Relaxed surfaces of AsGaZn3Ni5 (R3m)

Miller indices refer to the conventional cell with roughly a = 4.0 Å, c = 24.6 Å. A slab's termination, or an adsorbate's site, needn't be the most stable one. Unless it was free, the lattice is the bulk crystal's, which may come from another functional.

A (0001) slab (2 As, 2 Ga, 10 Ni and 6 Zn atoms), relaxed in RPBE with the first 13 atoms held:
20
Lattice="4.1593 0 0 0 7.2041 0 0 0 22.493" pbc="T T F"
As 0 0.015 5.889
Ni 0 2.297 6.732
Ni 2.08 6.177 6.683
Zn 0 4.745 7.32
Zn 2.08 1.293 7.466
Ni 2.08 3.645 8.281
Ni 0 7.16 8.317
Zn 0 2.401 9.098
Zn 2.08 6.003 9.098
Ni 2.08 1.201 10.027
Ni 0 4.803 10.027
Ga 0 0 10.829
Ga 2.08 3.602 10.829
Ni 0 2.445 11.622
Ni 2.08 5.951 11.683
Zn 2.08 1.096 12.596
Zn 0 4.849 12.742
Ni 0 0.071 13.18
Ni 2.08 3.442 13.23
As 0 2.372 14.069

A (0001) slab with H added as an adsorbate (4 As, 4 Ga, 1 H, 20 Ni and 12 Zn atoms), relaxed in RPBE with the first 22 atoms held:
41
Lattice="4.1593 7.2041 0 -4.1593 7.2041 0 0 0 22.493" pbc="T T F"
As 0 2.392 5.889
As 0 9.596 5.889
Ni 0 0.079 6.807
Ni 0 7.283 6.807
Ni -2.08 10.67 6.753
Ni 2.08 10.67 6.753
Zn 0 4.857 7.265
Zn 0 12.061 7.265
Zn -2.08 8.32 7.37
Zn 2.08 8.32 7.37
Ni 0 2.401 8.304
Ni -2.08 6.003 8.304
Ni 2.08 6.003 8.304
Ni 0 9.605 8.304
Ga 0 0 9.164
Ga -2.08 3.602 9.164
Ga 2.08 3.602 9.164
Ga 0 7.204 9.164
Ni 0 4.803 9.966
Ni -2.08 8.405 9.966
Ni 2.08 8.405 9.966
Ni 0 12.007 9.966
Zn 0 2.423 10.817
Zn -2.057 6.017 10.84
Zn 2.103 5.98 10.838
Zn -0.005 9.625 10.827
Ni -4.137 7.186 11.648
Ni -2.095 3.673 11.673
Ni 0.077 7.174 11.655
Ni 2.084 3.648 11.829
Zn -1.989 8.435 12.473
Zn 2.172 8.564 12.52
Zn -0.041 4.79 12.635
Zn 0.028 11.984 12.658
Ni 0.172 2.327 13.208
Ni 0.075 9.508 13.205
H 1.355 3.482 13.333
Ni -2.062 6.159 13.288
Ni 2.111 6.255 13.267
As -4.122 7.245 14.076
As 0.025 7.23 14.084

A (0001) slab with H added as an adsorbate (4 As, 4 Ga, 1 H, 20 Ni and 12 Zn atoms), relaxed in RPBE with the first 26 atoms held:
41
Lattice="4.1593 7.2041 0 -4.1593 7.2041 0 0 0 22.493" pbc="T T F"
As 0 0.015 5.889
As 0 7.219 5.889
Ni 0 2.297 6.732
Ni -2.08 6.177 6.683
Ni 2.08 6.177 6.683
Ni 0 9.501 6.732
Zn 0 4.745 7.32
Zn 0 11.949 7.32
Zn -2.08 8.497 7.466
Zn 2.08 8.497 7.466
Ni -2.08 3.645 8.281
Ni 2.08 3.645 8.281
Ni 0 7.16 8.317
Ni 0 14.364 8.317
Zn 0 2.401 9.098
Zn -2.08 6.003 9.098
Zn 2.08 6.003 9.098
Zn 0 9.605 9.098
Ni 0 4.803 10.027
Ni -2.08 8.405 10.027
Ni 2.08 8.405 10.027
Ni 0 12.007 10.027
Ga 0 0 10.829
Ga -2.08 3.602 10.829
Ga 2.08 3.602 10.829
Ga 0 7.204 10.829
Ni -0.013 2.429 11.622
Ni -0.04 9.651 11.629
Ni -2.068 5.941 11.66
Ni 2.077 5.951 11.792
Zn -2.163 8.245 12.608
Zn 2.002 8.376 12.552
Zn -0.022 4.835 12.736
Zn 0.047 12.021 12.72
Ni -0.061 7.289 13.178
Ni 4.004 7.262 13.189
Ni -2.102 10.58 13.232
H 2.79 6.136 13.309
Ni 2.074 10.673 13.258
As -0.024 2.368 14.079
As -0.025 9.584 14.087

A (0001) slab with H added as an adsorbate (4 As, 4 Ga, 1 H, 20 Ni and 12 Zn atoms), relaxed in RPBE with the first 22 atoms held:
41
Lattice="4.1593 7.2041 0 -4.1593 7.2041 0 0 0 22.493" pbc="T T F"
As 0 2.392 5.889
As 0 9.596 5.889
Ni 0 0.079 6.807
Ni 0 7.283 6.807
Ni -2.08 10.67 6.753
Ni 2.08 10.67 6.753
Zn 0 4.857 7.265
Zn 0 12.061 7.265
Zn -2.08 8.32 7.37
Zn 2.08 8.32 7.37
Ni 0 2.401 8.304
Ni -2.08 6.003 8.304
Ni 2.08 6.003 8.304
Ni 0 9.605 8.304
Ga 0 0 9.164
Ga -2.08 3.602 9.164
Ga 2.08 3.602 9.164
Ga 0 7.204 9.164
Ni 0 4.803 9.966
Ni -2.08 8.405 9.966
Ni 2.08 8.405 9.966
Ni 0 12.007 9.966
Zn -0.011 2.428 10.828
Zn -2.08 6.036 10.844
Zn 2.08 5.97 10.836
Zn 0.011 9.632 10.828
Ni 0.062 7.203 11.646
Ni 4.097 7.203 11.646
Ni -2.08 3.709 11.682
Ni 2.08 3.629 11.823
Zn -2.08 8.337 12.419
Zn -0.001 4.802 12.635
Zn 2.08 8.65 12.601
Zn 0.001 12.006 12.635
Ni 0.162 2.349 13.216
Ni -0.162 9.553 13.216
Ni -2.08 6.099 13.305
Ni 2.08 6.302 13.255
H -2.08 10.108 13.312
As 0.014 0.047 14.072
As -0.014 7.251 14.072

A (11-20) slab (4 As, 4 Ga, 20 Ni and 12 Zn atoms), relaxed in RPBE:
40
Lattice="7.2041 0 0 2.4014 8.513 0 0 0 20.2189" pbc="T T F"
Zn 4.696 1.763 6.804
Zn 4.868 6.766 6.829
As 7.182 0.008 6.911
Zn 2.386 3.452 6.854
Ga 7.259 5.014 6.881
Ni 7.145 2.492 7.073
Ni 4.868 4.263 7.123
Ni 2.23 0.893 7.215
Ni 2.41 6.048 7.152
Ni 7.338 7.545 7.21
Ni 3.546 2.559 8.963
Ni 6.133 5.899 9.027
As 5.978 8.498 8.96
Ni 5.961 0.753 9.054
Zn 6.023 3.329 9.101
Ni 1.255 4.304 9.107
Ga 3.664 5.145 9.052
Ni 3.527 7.845 9.115
Zn 1.114 1.861 9.182
Zn 8.473 6.745 9.232
Zn 4.716 1.861 11.037
Zn 4.871 6.745 10.987
Zn 2.421 3.329 11.118
Ni 4.857 4.304 11.111
Ni 7.129 7.845 11.104
Ni 2.359 0.753 11.165
Ga 7.266 5.145 11.167
Ni 2.531 5.899 11.192
Ni 7.148 2.559 11.255
As 9.58 8.498 11.259
Ni 5.832 0.893 13.004
Ni 3.736 7.545 13.009
Ni 3.543 2.492 13.146
Ni 1.266 4.263 13.095
Ni 6.012 6.048 13.067
As 3.58 0.008 13.308
Ga 3.657 5.014 13.338
Zn 1.094 1.763 13.415
Zn 5.988 3.452 13.365
Zn 8.47 6.766 13.39

A (11-20) slab with H added as an adsorbate (4 As, 4 Ga, 1 H, 20 Ni and 12 Zn atoms), relaxed in RPBE with the first 20 atoms held:
41
Lattice="7.2041 0 0 2.4014 8.513 0 0 0 20.2189" pbc="T T F"
Zn 4.696 1.763 5.554
Zn 2.386 3.452 5.604
Ga 7.259 5.014 5.631
Zn 4.868 6.766 5.579
As 7.182 0.008 5.661
Ni 7.145 2.492 5.823
Ni 4.868 4.263 5.873
Ni 2.41 6.048 5.902
Ni 2.23 0.893 5.965
Ni 7.338 7.545 5.96
Ni 3.546 2.559 7.713
As 5.978 8.498 7.71
Ni 5.961 0.753 7.804
Ga 3.664 5.145 7.802
Ni 6.133 5.899 7.777
Zn 1.114 1.861 7.932
Zn 6.023 3.329 7.851
Ni 1.255 4.304 7.857
Ni 3.527 7.845 7.865
Zn 8.473 6.745 7.982
Zn 4.688 1.83 9.791
Zn 4.895 6.708 9.764
Ni 2.371 0.72 9.923
Zn 2.372 3.328 9.901
Ni 4.835 4.274 9.856
Ga 7.25 5.117 9.87
Ni 2.509 5.907 9.947
Ni 7.163 7.793 9.901
Ni 7.106 2.535 10
As 2.404 8.496 10.028
Ni 5.817 0.875 11.762
Ni 3.797 7.493 11.782
Ni 3.509 2.478 11.902
Ni 8.348 4.334 11.899
Ni 6.109 5.971 11.887
Zn 5.915 3.381 12.112
Ga 3.629 4.988 12.07
As 5.98 8.511 12.077
Zn 1.073 1.773 12.161
Zn 8.546 6.834 12.157
H 7.133 5.035 12.835

A (11-20) slab with H added as an adsorbate (4 As, 4 Ga, 1 H, 20 Ni and 12 Zn atoms), relaxed in RPBE with the first 20 atoms held:
41
Lattice="7.2041 0 0 2.4014 8.513 0 0 0 20.2189" pbc="T T F"
Zn 4.696 1.763 5.554
Zn 2.386 3.452 5.604
Ga 7.259 5.014 5.631
Zn 4.868 6.766 5.579
As 7.182 0.008 5.661
Ni 7.145 2.492 5.823
Ni 4.868 4.263 5.873
Ni 2.41 6.048 5.902
Ni 2.23 0.893 5.965
Ni 7.338 7.545 5.96
Ni 3.546 2.559 7.713
As 5.978 8.498 7.71
Ni 5.961 0.753 7.804
Ga 3.664 5.145 7.802
Ni 6.133 5.899 7.777
Zn 1.114 1.861 7.932
Zn 6.023 3.329 7.851
Ni 1.255 4.304 7.857
Ni 3.527 7.845 7.865
Zn 8.473 6.745 7.982
Zn 4.864 6.767 9.739
Zn 4.714 1.876 9.788
Ni 4.88 4.321 9.842
Zn 2.448 3.329 9.887
Ga 7.28 5.145 9.905
Ni 2.525 5.9 9.937
Ni 7.129 7.871 9.894
Ni 2.346 0.778 9.97
Ni 7.155 2.544 9.998
As 7.154 0.005 10.058
Ni 5.742 0.936 11.839
Ni 1.28 4.26 11.837
Ni 6.005 6.001 11.805
Ni 3.679 7.515 11.782
Ni 3.585 2.438 11.978
As 5.909 8.415 12.033
Zn 6.05 3.501 12.112
Ga 3.656 4.995 12.066
Zn 1.097 1.768 12.171
Zn 8.447 6.756 12.162
H 5.01 2.092 12.839

A (1 0 -1 10) slab (4 As, 4 Ga, 20 Ni and 12 Zn atoms), relaxed in RPBE with the first 20 atoms held:
40
Lattice="4.1593 0 0 0 14.7185 0 0 0 20.3879" pbc="T T F"
Ni 0 4.47 9.116
Zn 2.08 8.915 9.073
Ni 0 13.285 9.139
Ga 2.08 0.009 9.179
Ni 0 1.487 9.172
Zn 2.08 2.923 9.221
As 2.08 5.908 9.163
Ni 0 7.332 9.231
Ni 0 10.31 9.182
Zn 2.08 11.768 9.202
Ni 2.08 1.505 11.222
Ni 2.08 7.408 11.199
As 0 8.846 11.247
Zn 0 11.854 11.157
Ga 0 2.948 11.262
Ni 2.08 4.425 11.255
Zn 0 5.862 11.305
Ni 2.08 10.27 11.315
Ni 2.08 13.248 11.266
Zn 0 14.706 11.285
Zn 0 5.984 6.729
Ga 0 11.803 6.94
As 0 2.966 7.036
Zn 0 8.827 7.001
Zn 0 14.697 6.951
Ni 2.08 10.439 7.15
Ni 2.08 1.546 7.223
Ni 2.08 4.414 7.249
Ni 2.08 13.221 7.219
Ni 2.08 7.291 7.259
Ni 0 1.538 13.205
Ni 0 7.388 13.18
Ni 0 10.342 13.15
Ni 0 13.116 13.227
Ni 0 4.438 13.257
Zn 2.08 0.08 13.386
As 2.08 11.758 13.388
Zn 2.08 2.946 13.526
Ga 2.08 5.904 13.459
Zn 2.08 8.781 13.657

A (1 0 -1 10) slab (4 As, 4 Ga, 20 Ni and 12 Zn atoms), relaxed in RPBE with the first 20 atoms held:
40
Lattice="4.1593 0 0 0 14.7185 0 0 0 20.3879" pbc="T T F"
Zn 0 5.984 5.479
Ga 0 11.803 5.69
Zn 0 14.697 5.701
As 0 2.966 5.786
Zn 0 8.827 5.751
Ni 2.08 10.439 5.9
Ni 2.08 1.546 5.973
Ni 2.08 4.414 5.999
Ni 2.08 7.291 6.009
Ni 2.08 13.221 5.969
Zn 2.08 8.915 7.823
Ga 2.08 0.009 7.929
Ni 0 1.487 7.922
Ni 0 4.47 7.866
As 2.08 5.908 7.913
Ni 0 10.31 7.932
Ni 0 13.285 7.889
Zn 2.08 2.923 7.971
Ni 0 7.332 7.981
Zn 2.08 11.768 7.952
Zn 0 11.84 9.842
Ni 2.08 4.454 9.935
Ni 2.08 7.417 9.875
Ni 2.08 1.497 9.981
Ga 0 2.984 9.962
Zn 0 5.853 10.023
As 0 8.858 10.017
Zn 0 14.694 10.018
Ni 2.08 10.306 10.062
Ni 2.08 13.226 10.085
Ni 0 1.565 11.906
Ni 0 7.37 11.911
Ni 0 10.363 11.893
Ni 0 13.094 11.943
Ni 0 4.439 11.982
Zn 2.08 0.094 12.134
Zn 2.08 2.962 12.249
Ga 2.08 5.899 12.185
As 2.08 11.752 12.151
Zn 2.08 8.77 12.385

A (1 0 -1 10) slab (4 As, 4 Ga, 20 Ni and 12 Zn atoms), relaxed in RPBE with the first 20 atoms held:
40
Lattice="4.1593 0 0 0 14.7185 0 0 0 20.3879" pbc="T T F"
Zn 2.08 8.781 5.481
Zn 2.08 2.946 5.612
Ga 2.08 5.904 5.679
As 2.08 11.758 5.75
Zn 2.08 0.08 5.752
Ni 0 1.538 5.933
Ni 0 4.438 5.88
Ni 0 13.116 5.911
Ni 0 7.388 5.958
Ni 0 10.342 5.988
Zn 0 5.862 7.833
Ni 2.08 10.27 7.823
Ni 2.08 1.505 7.916
Ga 0 2.948 7.875
Ni 2.08 4.425 7.883
Ni 2.08 7.408 7.939
As 0 8.846 7.891
Ni 2.08 13.248 7.872
Zn 0 14.706 7.853
Zn 0 11.854 7.981
Zn 2.08 2.931 9.86
As 2.08 5.855 9.947
Ni 0 7.338 9.859
Ni 0 10.292 9.933
Zn 2.08 11.768 9.872
Ga 2.08 0.016 9.955
Ni 0 1.508 9.993
Ni 0 4.413 10.002
Ni 0 13.307 9.994
Zn 2.08 8.929 10.069
Ni 2.08 7.252 11.831
Ni 2.08 1.58 11.894
Ni 2.08 4.382 11.877
Ni 2.08 13.209 11.888
Ni 2.08 10.469 11.96
As 0 2.966 12.122
Zn 0 8.813 12.099
Ga 0 11.807 12.177
Zn 0 14.7 12.175
Zn 0 5.967 12.379

A (1 0 -1 10) slab with H added as an adsorbate (8 As, 8 Ga, 1 H, 40 Ni and 24 Zn atoms), relaxed in RPBE with the first 40 atoms held:
81
Lattice="8.3185 0 0 0 14.7185 0 0 0 20.3879" pbc="T T F"
Zn 0 5.984 5.479
Zn 4.159 5.984 5.479
Ga 0 11.803 5.69
Ga 4.159 11.803 5.69
Zn 0 14.697 5.701
Zn 4.159 14.697 5.701
As 0 2.966 5.786
As 4.159 2.966 5.786
Zn 0 8.827 5.751
Zn 4.159 8.827 5.751
Ni 2.08 10.439 5.9
Ni 6.239 10.439 5.9
Ni 2.08 1.546 5.973
Ni 6.239 1.546 5.973
Ni 2.08 4.414 5.999
Ni 6.239 4.414 5.999
Ni 2.08 7.291 6.009
Ni 6.239 7.291 6.009
Ni 2.08 13.221 5.969
Ni 6.239 13.221 5.969
Zn 2.08 8.915 7.823
Zn 6.239 8.915 7.823
Ga 2.08 0.009 7.929
Ga 6.239 0.009 7.929
Ni 0 1.487 7.922
Ni 4.159 1.487 7.922
Ni 0 4.47 7.866
Ni 4.159 4.47 7.866
As 2.08 5.908 7.913
As 6.239 5.908 7.913
Ni 0 10.31 7.932
Ni 4.159 10.31 7.932
Ni 0 13.285 7.889
Ni 4.159 13.285 7.889
Zn 2.08 2.923 7.971
Zn 6.239 2.923 7.971
Ni 0 7.332 7.981
Ni 4.159 7.332 7.981
Zn 2.08 11.768 7.952
Zn 6.239 11.768 7.952
Zn 4.153 11.835 9.839
Zn 8.312 11.834 9.837
Ga 8.315 2.993 9.923
Ni 2.078 4.454 9.942
Ni 6.232 4.454 9.944
Ni 2.063 7.427 9.862
Ni 6.246 7.427 9.861
Ni 2.072 1.505 9.984
Ni 6.238 1.505 9.985
Ga 4.155 2.986 9.96
Zn 4.155 5.87 10.019
As 4.154 8.85 10.008
As 8.313 8.84 10.026
Zn 4.154 14.684 10.007
Zn 8.314 5.838 10.052
Ni 2.069 10.301 10.06
Ni 6.235 10.302 10.06
Ni 2.069 13.216 10.073
Ni 6.237 13.215 10.074
Zn 8.313 14.712 10.059
Ni 4.147 1.536 11.893
Ni 8.305 1.678 11.939
Ni 4.148 7.389 11.914
Ni 8.308 7.356 11.93
Ni 4.148 10.352 11.88
Ni 8.308 10.352 11.881
Ni 4.15 13.084 11.937
Ni 8.309 13.06 11.946
Ni 8.304 4.383 12.028
Ni 4.147 4.473 11.975
Zn 2.052 0.088 12.109
Zn 6.245 0.089 12.11
Zn 2.136 2.971 12.237
Zn 6.16 2.971 12.233
Ga 2.071 5.915 12.183
Ga 6.226 5.916 12.183
As 2.072 11.749 12.164
As 6.226 11.749 12.165
Zn 2.065 8.772 12.384
Zn 6.232 8.772 12.383
H 0.054 2.994 12.98

A (1 0 -1 10) slab with H added as an adsorbate (8 As, 8 Ga, 1 H, 40 Ni and 24 Zn atoms), relaxed in RPBE with the first 40 atoms held:
81
Lattice="8.3185 0 0 0 14.7185 0 0 0 20.3879" pbc="T T F"
Zn 2.08 8.781 5.481
Zn 6.239 8.781 5.481
Zn 2.08 2.946 5.612
Zn 6.239 2.946 5.612
Ga 2.08 5.904 5.679
Ga 6.239 5.904 5.679
As 2.08 11.758 5.75
As 6.239 11.758 5.75
Zn 2.08 0.08 5.752
Zn 6.239 0.08 5.752
Ni 0 1.538 5.933
Ni 4.159 1.538 5.933
Ni 0 4.438 5.88
Ni 4.159 4.438 5.88
Ni 0 13.116 5.911
Ni 4.159 13.116 5.911
Ni 0 7.388 5.958
Ni 4.159 7.388 5.958
Ni 0 10.342 5.988
Ni 4.159 10.342 5.988
Zn 0 5.862 7.833
Zn 4.159 5.862 7.833
Ni 2.08 10.27 7.823
Ni 6.239 10.27 7.823
Ni 2.08 1.505 7.916
Ni 6.239 1.505 7.916
Ga 0 2.948 7.875
Ga 4.159 2.948 7.875
Ni 2.08 4.425 7.883
Ni 6.239 4.425 7.883
Ni 2.08 7.408 7.939
Ni 6.239 7.408 7.939
As 0 8.846 7.891
As 4.159 8.846 7.891
Ni 2.08 13.248 7.872
Ni 6.239 13.248 7.872
Zn 0 14.706 7.853
Zn 4.159 14.706 7.853
Zn 0 11.854 7.981
Zn 4.159 11.854 7.981
Ga 2.08 0.003 9.901
Zn 2.08 2.895 9.897
Zn 6.239 2.932 9.855
As 6.239 5.866 9.936
Ni 0.008 7.34 9.857
Ni 4.151 7.34 9.857
Ni 0.006 10.294 9.926
Ni 4.153 10.294 9.926
Zn 2.08 11.804 9.898
Zn 6.239 11.759 9.864
Ga 6.239 0.022 9.957
Ni 0.001 1.496 9.994
Ni 4.158 1.496 9.994
Ni 0.009 4.41 9.997
Ni 4.15 4.41 9.997
As 2.08 5.85 9.955
Ni 4.167 13.316 9.991
Ni 8.311 13.316 9.991
Zn 2.08 8.942 10.078
Zn 6.239 8.928 10.06
Ni 2.08 7.262 11.828
Ni 6.239 7.26 11.829
Ni 2.08 1.402 11.936
Ni 6.239 1.605 11.897
Ni 2.08 4.361 11.873
Ni 6.239 4.397 11.851
Ni 6.239 13.178 11.881
Ni 2.08 10.512 11.964
Ni 6.239 10.457 11.955
Ni 2.08 13.331 11.961
As 0.002 2.972 12.109
As 4.157 2.972 12.109
Zn 0.003 8.818 12.092
Zn 4.157 8.818 12.092
Ga 0.004 11.816 12.168
Ga 4.155 11.816 12.168
Zn 4.249 14.701 12.184
Zn 8.229 14.701 12.184
Zn 0.001 5.969 12.365
Zn 4.158 5.969 12.365
H 2.08 0.025 12.902

A (1 0 -1 10) slab with H added as an adsorbate (8 As, 8 Ga, 1 H, 40 Ni and 24 Zn atoms), relaxed in RPBE with the first 40 atoms held:
81
Lattice="8.3185 0 0 0 14.7185 0 0 0 20.3879" pbc="T T F"
Zn 0 5.984 5.479
Zn 4.159 5.984 5.479
Ga 0 11.803 5.69
Ga 4.159 11.803 5.69
Zn 0 14.697 5.701
Zn 4.159 14.697 5.701
As 0 2.966 5.786
As 4.159 2.966 5.786
Zn 0 8.827 5.751
Zn 4.159 8.827 5.751
Ni 2.08 10.439 5.9
Ni 6.239 10.439 5.9
Ni 2.08 1.546 5.973
Ni 6.239 1.546 5.973
Ni 2.08 4.414 5.999
Ni 6.239 4.414 5.999
Ni 2.08 7.291 6.009
Ni 6.239 7.291 6.009
Ni 2.08 13.221 5.969
Ni 6.239 13.221 5.969
Zn 2.08 8.915 7.823
Zn 6.239 8.915 7.823
Ga 2.08 0.009 7.929
Ga 6.239 0.009 7.929
Ni 0 1.487 7.922
Ni 4.159 1.487 7.922
Ni 0 4.47 7.866
Ni 4.159 4.47 7.866
As 2.08 5.908 7.913
As 6.239 5.908 7.913
Ni 0 10.31 7.932
Ni 4.159 10.31 7.932
Ni 0 13.285 7.889
Ni 4.159 13.285 7.889
Zn 2.08 2.923 7.971
Zn 6.239 2.923 7.971
Ni 0 7.332 7.981
Ni 4.159 7.332 7.981
Zn 2.08 11.768 7.952
Zn 6.239 11.768 7.952
Zn 4.151 11.844 9.843
Zn 8.318 11.828 9.834
Ga 4.171 2.988 9.941
Ni 6.247 4.464 9.944
Ni 2.077 7.425 9.872
Ni 6.23 7.424 9.87
Ni 2.106 1.485 9.952
Ni 6.292 1.499 10.003
Ga 0.014 2.98 9.975
Ni 2.066 4.443 9.963
Zn 0.001 5.872 10.011
Zn 4.151 5.852 10.027
As 4.152 8.851 10.016
As 8.311 8.852 10.009
Zn 0.007 14.686 10.021
Zn 4.172 14.691 10.014
Ni 2.078 10.304 10.059
Ni 6.223 10.302 10.059
Ni 2.071 13.232 10.111
Ni 6.24 13.215 10.091
Ni 4.149 1.585 11.879
Ni 4.133 7.372 11.916
Ni 8.292 7.383 11.917
Ni 8.295 10.336 11.885
Ni 4.138 10.364 11.885
Ni 8.291 13.043 11.933
Ni 8.275 1.534 11.954
Ni 4.114 4.42 11.98
Ni 8.287 4.496 11.967
Ni 4.115 13.099 11.951
Zn 2.055 0.111 12.133
Zn 6.194 0.078 12.133
Zn 2.042 2.953 12.232
Zn 6.215 2.977 12.23
Ga 2.059 5.92 12.186
Ga 6.198 5.915 12.18
As 2.056 11.723 12.169
As 6.208 11.739 12.161
Zn 2.059 8.773 12.39
Zn 6.213 8.773 12.39
H 0.8 1.461 13.25
